Relaxed structures from a DFT study of Ga on B's site beside a vacancy of N in free-standing monolayer h-BN

They can include metastable forms and reference structures, such as a clean host or a free molecule. Learned potentials proposed many of the starting structures, and made any amorphous part.

A slab (B80GaN80, net moment 1 μB), relaxed in HSE06:
161
Lattice="22.4557 0 0 -11.2278 19.4472 0 0 0 16" pbc="T T F"
Ga 0.003 0.399 7.369
N -9.847 18.712 7.868
N 9.849 18.713 7.857
N 11.229 16.585 7.99
B -9.955 17.299 8.015
B 9.957 17.3 8.006
B 11.229 15.147 8.139
N 9.982 14.413 8.214
N 12.475 14.413 8.223
N -8.722 16.562 8.24
N 8.723 16.563 8.224
B -8.696 19.419 8.23
B 8.697 19.419 8.22
B -1.2 2.178 8.306
B 1.201 2.178 8.299
N -1.227 3.599 8.314
N 1.227 3.599 8.306
B 0 4.345 8.318
N 8.735 12.248 8.345
N 11.228 12.248 8.306
B 9.982 12.974 8.287
B 12.474 12.974 8.297
B -8.73 15.128 8.283
B 8.73 15.128 8.266
N 2.439 1.432 8.363
N 20.017 1.432 8.361
B 3.71 2.156 8.448
B 18.747 2.155 8.449
N 3.726 3.596 8.436
N 18.731 3.595 8.445
B -2.489 4.32 8.381
B 2.489 4.319 8.371
N -2.489 5.758 8.397
N 0 5.772 8.351
N 2.49 5.758 8.383
B -3.74 6.481 8.439
B -1.249 6.49 8.384
B 1.249 6.49 8.376
B 3.74 6.481 8.421
N -3.741 7.92 8.449
N -1.248 7.925 8.417
N 1.248 7.926 8.407
N 3.741 7.92 8.427
N 6.236 7.921 8.447
B -2.496 8.645 8.445
B 0 8.647 8.426
B 2.497 8.645 8.428
B 4.99 8.642 8.438
B 7.486 8.644 8.439
B 9.981 8.645 8.436
B 12.476 8.645 8.444
N 4.99 10.082 8.439
N 7.486 10.084 8.415
N 9.981 10.085 8.391
N 12.475 10.085 8.401
N 14.97 10.084 8.439
B 6.239 10.804 8.425
B 8.734 10.808 8.383
B 11.228 10.809 8.366
B 13.722 10.808 8.401
N -6.238 12.243 8.449
N 6.238 12.243 8.421
N 13.722 12.248 8.363
B -7.486 12.966 8.399
B 7.486 12.966 8.375
N -7.484 14.404 8.386
N 7.484 14.404 8.362
B 6.237 15.122 8.431
B -7.48 17.279 8.381
B 7.48 17.279 8.362
N -7.459 18.721 8.435
N 7.46 18.721 8.42
N 4.966 1.442 8.522
N 17.49 1.441 8.518
N 6.227 3.6 8.523
N 16.229 3.6 8.532
B 4.981 4.318 8.473
B 7.479 4.32 8.53
B 14.977 4.32 8.54
B 17.475 4.317 8.485
N 4.984 5.758 8.452
N 7.482 5.76 8.497
N 9.979 5.762 8.518
N 12.477 5.762 8.524
N 14.975 5.76 8.513
N 17.472 5.758 8.471
B 6.235 6.48 8.466
B 8.731 6.482 8.491
B 11.228 6.483 8.502
B 13.725 6.482 8.504
B 16.221 6.48 8.486
N 8.732 7.922 8.455
N 11.228 7.923 8.46
N 13.724 7.922 8.47
N 16.22 7.921 8.471
B -4.99 8.642 8.463
B 14.971 8.644 8.461
N -4.99 10.082 8.468
N -2.495 10.084 8.471
N 0 10.084 8.462
N 2.495 10.084 8.453
B -6.238 10.804 8.452
B -3.743 10.804 8.481
B -1.248 10.805 8.483
B 1.248 10.805 8.473
B 3.744 10.804 8.456
N -3.742 12.243 8.503
N -1.247 12.244 8.517
N 1.248 12.244 8.507
N 3.743 12.243 8.477
B -4.991 12.964 8.487
B -2.495 12.964 8.528
B 0 12.965 8.532
B 2.496 12.965 8.51
B 4.991 12.964 8.459
N -4.989 14.403 8.505
N 2.495 14.404 8.543
N 4.989 14.403 8.479
B -6.237 15.123 8.456
B 3.743 15.124 8.53
N -6.233 16.561 8.477
N 6.233 16.561 8.455
B 4.991 17.284 8.536
B -6.232 19.443 8.53
B 6.233 19.443 8.519
B 7.485 0 8.607
B 9.98 0.001 8.627
B 12.476 0.001 8.624
B 14.971 0 8.599
N 7.474 1.442 8.594
N 9.977 1.443 8.617
N 12.479 1.442 8.616
N 14.982 1.442 8.592
B 6.221 2.159 8.551
B 8.726 2.161 8.595
B 11.228 2.161 8.606
B 13.73 2.161 8.595
B 16.235 2.159 8.551
N 8.728 3.602 8.565
N 11.228 3.602 8.578
N 13.728 3.602 8.57
B 9.979 4.321 8.555
B 12.478 4.321 8.559
N -2.495 14.404 8.56
N 0 14.405 8.568
B -3.743 15.124 8.552
B -1.248 15.125 8.582
B 1.248 15.125 8.574
N -3.742 16.565 8.584
N -1.247 16.566 8.612
N 1.248 16.566 8.604
N 3.742 16.565 8.565
B -4.99 17.284 8.555
B -2.495 17.286 8.611
B 0 17.287 8.619
B 2.496 17.286 8.599
N -4.986 18.727 8.585
N -2.495 18.728 8.625
N 0 18.728 8.631
N 2.495 18.728 8.617
N 4.986 18.726 8.572

A slab (B80GaN80, charge +1), relaxed in rev-vdW-DF2:
161
Lattice="22.5838 0 0 -11.2919 19.5581 0 0 0 16" pbc="T T F"
N 2.515 5.787 7.949
B 1.261 6.515 7.947
N 1.255 7.953 7.947
N 3.767 7.963 7.95
B 2.513 8.686 7.95
B 7.559 0.001 8.033
B 10.047 0.001 8.047
B 12.537 0.001 8.047
B 15.025 0.001 8.036
Ga 0 0.438 7.976
N 2.562 1.445 7.974
N 20.022 1.445 7.997
N 5.056 1.452 7.995
N 7.549 1.452 8.019
N 10.044 1.452 8.036
N 12.54 1.452 8.04
N 15.035 1.452 8.031
N 17.528 1.452 8.016
B 1.388 2.213 7.966
B 3.828 2.188 7.978
B 6.309 2.182 7.999
B 8.799 2.181 8.02
B 11.292 2.181 8.031
B 13.784 2.181 8.03
B 16.275 2.182 8.018
B 18.755 2.188 8
B 21.195 2.213 7.979
N -1.257 3.604 7.967
N 1.257 3.604 7.957
N 3.784 3.626 7.966
N 6.29 3.629 7.982
N 8.792 3.63 8.001
N 11.292 3.63 8.015
N 13.792 3.63 8.017
N 16.293 3.629 8.006
N 18.8 3.626 7.987
B 0 4.347 7.957
B 2.541 4.354 7.956
B 5.047 4.359 7.968
B 7.546 4.358 7.983
B 10.043 4.358 7.999
B 12.541 4.358 8.009
B 15.038 4.358 8.006
B 17.537 4.359 7.992
B 20.043 4.354 7.972
N -2.515 5.787 7.963
N 0 5.774 7.95
N 5.029 5.799 7.957
N 7.536 5.803 7.968
N 10.04 5.805 7.982
N 12.543 5.805 7.995
N 15.048 5.803 7.995
N 17.555 5.799 7.982
B -1.261 6.515 7.955
B 3.778 6.522 7.951
B 6.287 6.529 7.959
B 8.79 6.531 7.969
B 11.292 6.532 7.983
B 13.793 6.531 7.992
B 16.297 6.529 7.988
B 18.806 6.522 7.972
N -3.767 7.963 7.975
N -1.256 7.953 7.958
N 6.279 7.973 7.953
N 8.786 7.978 7.958
N 11.292 7.979 7.973
N 13.798 7.978 7.987
N 16.305 7.973 7.988
B -2.513 8.686 7.971
B 0 8.683 7.956
B 5.025 8.694 7.951
B 7.534 8.701 7.953
B 10.04 8.704 7.963
B 12.544 8.704 7.98
B 15.05 8.701 7.99
B 17.559 8.694 7.986
N -5.019 10.138 7.997
N -2.509 10.129 7.985
N 0 10.126 7.967
N 2.509 10.13 7.954
N 5.019 10.138 7.951
N 7.53 10.147 7.95
N 15.053 10.147 7.996
N 10.039 10.152 7.961
N 12.545 10.152 7.981
B -6.275 10.866 8.004
B -3.764 10.859 8
B -1.255 10.855 7.985
B 1.255 10.855 7.968
B 3.764 10.859 7.956
B 6.275 10.866 7.952
B 8.785 10.875 7.957
B 11.292 10.877 7.973
B 13.799 10.875 7.993
N -6.271 12.313 8.016
N -3.761 12.305 8.017
N -1.253 12.301 8.005
N 1.253 12.301 7.985
N 3.761 12.305 7.968
N 6.271 12.313 7.96
N 8.783 12.324 7.964
N 11.292 12.328 7.979
N 13.8 12.324 8
B -7.525 13.038 8.012
B -5.014 13.03 8.024
B -2.506 13.028 8.021
B 0 13.027 8.005
B 2.506 13.028 7.985
B 5.014 13.031 7.972
B 7.525 13.038 7.968
B 10.038 13.05 7.975
B 12.546 13.05 7.992
N -7.52 14.487 8.018
N -5.009 14.478 8.035
N -2.504 14.476 8.038
N 0 14.475 8.025
N 2.504 14.476 8.006
N 5.009 14.478 7.99
N 7.52 14.487 7.983
N 10.037 14.504 7.985
N 12.547 14.504 7.997
B -8.773 15.21 8.007
B -6.26 15.2 8.028
B -3.754 15.201 8.042
B -1.251 15.202 8.04
B 1.251 15.202 8.025
B 3.754 15.201 8.007
B 6.259 15.2 7.995
B 8.772 15.21 7.989
B 11.292 15.232 7.991
N -8.761 16.661 8.003
N -6.249 16.65 8.027
N -3.749 16.652 8.047
N 1.25 16.652 8.041
N 3.749 16.652 8.024
N 6.249 16.65 8.011
N 8.761 16.661 8
N 11.292 16.694 7.992
B -10.014 17.391 7.99
B -7.494 17.368 8.011
B -4.994 17.375 8.035
B 0 17.379 8.05
B 2.497 17.379 8.037
B 4.994 17.375 8.023
B 7.494 17.368 8.01
B 10.014 17.391 7.997
N -9.905 18.831 7.976
N -7.452 18.824 8.001
N -4.98 18.829 8.028
N -2.492 18.83 8.048
N 2.492 18.83 8.044
N 4.98 18.829 8.03
N 7.452 18.824 8.017
N 9.905 18.831 7.997
B -8.678 19.527 7.983
B 8.678 19.527 8.005
B -6.212 19.556 8.008
B 6.212 19.556 8.022
N -1.25 16.652 8.051
B -2.497 17.379 8.051
N 0 18.83 8.053

A slab (B80GaN80, net moment 1 μB), relaxed in rev-vdW-DF2:
161
Lattice="22.5838 0 0 -11.2919 19.5581 0 0 0 16" pbc="T T F"
B 1.37 2.161 7.749
N 9.916 18.853 7.763
B 17.508 -0.002 7.944
N 1.262 3.586 7.861
B 2.525 4.332 7.928
N 7.52 14.493 7.949
B 6.26 15.206 7.941
B 8.775 15.228 7.942
N 6.247 16.652 7.922
N 8.763 16.673 7.903
B 4.995 17.377 7.944
B 7.497 17.378 7.901
B 10.017 17.428 7.883
N 7.45 18.825 7.909
B 8.689 19.54 7.892
B 10.047 0 8.044
B 12.537 0 8.01
B 15.026 -0.001 7.976
Ga 0 0.524 7.991
N 2.586 1.445 7.977
N 19.998 1.445 8.026
N 10.046 1.451 8.039
N 12.538 1.45 8.015
N 15.029 1.451 7.989
N 17.517 1.451 7.966
B 3.825 2.18 8.008
B 6.308 2.18 8.046
B 8.799 2.18 8.041
B 11.292 2.18 8.027
B 13.785 2.18 8.008
B 16.275 2.179 7.992
B 18.759 2.18 8.01
N 3.788 3.624 7.958
N 6.293 3.629 8.017
N 8.793 3.63 8.027
N 11.292 3.63 8.025
N 13.791 3.63 8.02
N 16.291 3.629 8.023
B 0 4.306 8.008
B 5.04 4.352 7.984
B 7.542 4.356 8.015
B 10.042 4.358 8.022
B 12.542 4.358 8.025
B 15.041 4.356 8.03
N 0 5.757 8.013
N 2.513 5.777 7.963
N 5.029 5.798 7.978
N 7.536 5.804 8
N 10.04 5.807 8.015
N 12.543 5.807 8.029
N 15.048 5.804 8.045
B -1.254 6.495 8.05
B 1.254 6.495 7.983
B 3.769 6.511 7.974
B 6.282 6.526 7.987
B 8.788 6.532 8.004
B 11.292 6.534 8.021
B 13.796 6.532 8.04
N -1.254 7.944 8.045
N 1.254 7.945 7.994
N 3.765 7.959 7.979
N 6.278 7.973 7.983
N 8.786 7.981 7.997
N 11.292 7.983 8.02
N 13.798 7.981 8.045
B 0 8.672 8.02
B 2.508 8.677 7.986
B 5.02 8.69 7.98
B 7.532 8.703 7.988
B 10.039 8.709 8.007
B 12.545 8.709 8.034
N 0 10.121 8.021
N 2.508 10.125 7.99
N 5.018 10.137 7.979
N 7.53 10.151 7.983
N 10.039 10.158 8.003
N 12.545 10.158 8.035
B -1.253 10.849 8.039
B 1.253 10.849 8.004
B 3.761 10.855 7.982
B 6.273 10.868 7.977
B 8.784 10.882 7.989
B 11.292 10.887 8.018
N -1.253 12.298 8.039
N 1.253 12.298 8.003
N 3.76 12.303 7.978
N 6.271 12.315 7.97
N 8.784 12.331 7.98
N 11.292 12.336 8.017
B 0 13.024 8.021
B 2.505 13.026 7.988
B 5.013 13.032 7.968
B 7.525 13.047 7.966
B 10.038 13.065 7.99
B 12.545 13.065 8.042
N 0 14.472 8.022
N 2.502 14.474 7.985
N 5.008 14.479 7.957
N 10.038 14.515 7.973
B -1.251 15.2 8.043
B 1.251 15.2 8.003
B 3.754 15.201 7.967
B 11.292 15.258 8.008
N -1.249 16.649 8.046
N 1.249 16.649 8.004
N 3.746 16.65 7.964
N 11.292 16.713 8.002
B 0 17.377 8.026
B 2.497 17.377 7.985
N 0 18.828 8.028
N 2.49 18.828 7.989
N 4.976 18.828 7.952
B 5.076 -0.002 8.083
B 7.558 -0.001 8.07
N 5.066 1.451 8.06
N 7.554 1.451 8.056
N -1.261 3.585 8.149
N 18.796 3.624 8.067
B 20.059 4.332 8.094
B 17.544 4.352 8.051
N -2.513 5.777 8.069
N 17.555 5.798 8.063
B 16.302 6.526 8.057
B 18.815 6.511 8.066
N -3.765 7.958 8.065
N 16.306 7.973 8.063
B -2.508 8.677 8.057
B 15.052 8.703 8.057
B 17.564 8.69 8.066
N -5.018 10.137 8.068
N -2.508 10.125 8.055
N 15.054 10.151 8.061
B -6.273 10.868 8.068
B -3.761 10.855 8.064
B 13.8 10.882 8.051
N -6.271 12.315 8.074
N -3.76 12.303 8.067
N 13.8 12.331 8.058
B -7.525 13.047 8.073
B -5.013 13.032 8.076
B -2.505 13.025 8.056
N -7.521 14.493 8.085
N -5.008 14.479 8.086
N -2.503 14.474 8.061
N 12.546 14.515 8.051
B -8.775 15.228 8.082
B -6.26 15.206 8.096
B -3.754 15.201 8.078
N -8.763 16.673 8.112
N -6.247 16.652 8.11
N -3.746 16.65 8.082
B -10.018 17.428 8.118
B -7.497 17.379 8.119
B -4.995 17.377 8.095
B -2.497 17.377 8.065
N -7.45 18.826 8.106
N -4.977 18.828 8.086
N -2.49 18.828 8.063
B -8.689 19.54 8.109
N -9.916 18.853 8.226
B 21.215 2.16 8.251

A slab (B80GaN80, charge -1), relaxed in rev-vdW-DF2:
161
Lattice="22.5838 0 0 -11.2919 19.5581 0 0 0 16" pbc="T T F"
Ga 0 0.396 7.102
N -9.932 18.82 7.961
N 9.931 18.819 7.96
N 11.291 16.667 8.066
B -10.022 17.413 8.112
B 10.021 17.412 8.115
B 11.291 15.234 8.239
N 10.038 14.487 8.343
N 12.545 14.487 8.334
N 11.292 12.309 8.443
B 10.039 13.046 8.434
B 12.544 13.046 8.422
B -8.786 15.218 8.415
B 8.786 15.219 8.429
N -8.783 16.655 8.383
N 8.783 16.655 8.392
B -8.818 19.538 8.422
B 8.817 19.538 8.421
N -1.216 3.631 8.504
N 1.217 3.631 8.514
B 0.001 4.388 8.501
N 0.001 5.832 8.516
B -1.253 6.538 8.544
B 11.292 10.865 8.525
B 13.801 10.865 8.55
N 8.784 12.312 8.525
N 13.8 12.312 8.5
B -7.531 13.042 8.545
N -7.531 14.485 8.535
N 2.361 1.438 8.631
N 20.222 1.438 8.624
B -1.035 2.172 8.557
B 1.035 2.173 8.563
B -2.472 4.335 8.563
B 2.473 4.336 8.584
N -2.495 5.797 8.558
N 2.496 5.798 8.586
N 17.584 5.785 8.649
B -3.748 6.515 8.604
B 1.254 6.538 8.56
B 3.749 6.515 8.642
N -3.758 7.969 8.61
N -1.255 7.987 8.582
N 1.256 7.987 8.599
N 13.805 7.96 8.647
N 16.317 7.961 8.636
B -5.013 8.691 8.624
B -2.509 8.702 8.611
B 0 8.707 8.611
B 2.509 8.702 8.642
B 10.035 8.687 8.637
B 12.548 8.686 8.622
B 15.061 8.687 8.625
N -5.017 10.142 8.63
N 7.527 10.137 8.632
N 10.037 10.135 8.575
N 12.547 10.134 8.559
N 15.057 10.137 8.593
N -2.51 10.152 8.65
B -6.273 10.866 8.609
B 8.783 10.866 8.577
N -6.274 12.314 8.608
N 6.275 12.314 8.646
B 7.531 13.042 8.575
N 7.531 14.486 8.558
B -6.283 15.216 8.631
B -7.547 17.388 8.559
B 7.547 17.388 8.568
N -7.544 18.831 8.641
N 7.543 18.832 8.644
B 3.648 2.152 8.702
B 18.936 2.152 8.689
N 3.718 3.609 8.681
N 18.866 3.609 8.658
B 4.979 4.329 8.717
B 17.605 4.329 8.687
N 5 5.785 8.689
N 7.515 5.786 8.741
N 12.551 5.787 8.737
N 15.069 5.786 8.707
B 6.257 6.509 8.705
B 8.773 6.51 8.725
B 11.292 6.51 8.717
B 13.811 6.51 8.698
B 16.327 6.508 8.664
N 3.759 7.97 8.652
N 6.267 7.962 8.682
N 8.779 7.96 8.677
N 11.292 7.96 8.658
B 5.014 8.691 8.671
B 7.523 8.687 8.665
N 5.018 10.142 8.676
N 0 10.155 8.664
N 2.51 10.152 8.681
B -3.765 10.872 8.656
B -1.255 10.876 8.681
B 1.256 10.876 8.697
B 3.766 10.872 8.694
B 6.274 10.866 8.652
N -3.766 12.32 8.689
N -1.256 12.324 8.733
N 1.256 12.324 8.747
N 3.766 12.32 8.723
B -5.023 13.044 8.663
B -2.513 13.047 8.736
B 5.024 13.044 8.698
N -5.023 14.49 8.693
N 5.024 14.49 8.721
B 6.283 15.216 8.653
N -6.283 16.66 8.666
N 6.284 16.66 8.681
N 4.947 1.447 8.769
N 7.493 1.449 8.848
N 15.091 1.449 8.839
N 17.637 1.448 8.759
B 6.214 2.162 8.801
B 13.827 2.167 8.841
B 16.369 2.163 8.786
N 6.241 3.614 8.776
N 8.767 3.617 8.817
N 11.292 3.618 8.823
N 13.817 3.617 8.801
N 16.343 3.614 8.75
B 7.503 4.335 8.78
B 10.029 4.337 8.799
B 12.555 4.337 8.789
B 15.081 4.335 8.754
N 10.033 5.787 8.751
B 0 13.048 8.767
B 2.513 13.047 8.759
N -2.513 14.494 8.784
N 0 14.496 8.818
N 2.513 14.494 8.802
B -3.773 15.217 8.765
B -1.258 15.219 8.826
B 1.258 15.219 8.834
B 3.773 15.218 8.785
N -3.774 16.664 8.81
N 3.774 16.665 8.824
B -5.038 17.387 8.771
B 5.038 17.388 8.783
N -5.04 18.835 8.819
N 5.04 18.836 8.823
B -6.313 19.553 8.761
B 6.312 19.554 8.76
B 7.503 -0.001 8.855
B 10.029 0.001 8.889
B 12.555 0.001 8.888
B 15.081 0 8.854
N 10.027 1.45 8.877
N 12.557 1.45 8.873
B 8.757 2.167 8.85
B 11.292 2.168 8.86
N -1.258 16.667 8.866
N 1.258 16.667 8.872
B -2.52 17.389 8.857
B 0 17.39 8.883
B 2.52 17.389 8.865
N -2.522 18.838 8.879
N 0 18.839 8.898
N 2.522 18.838 8.881
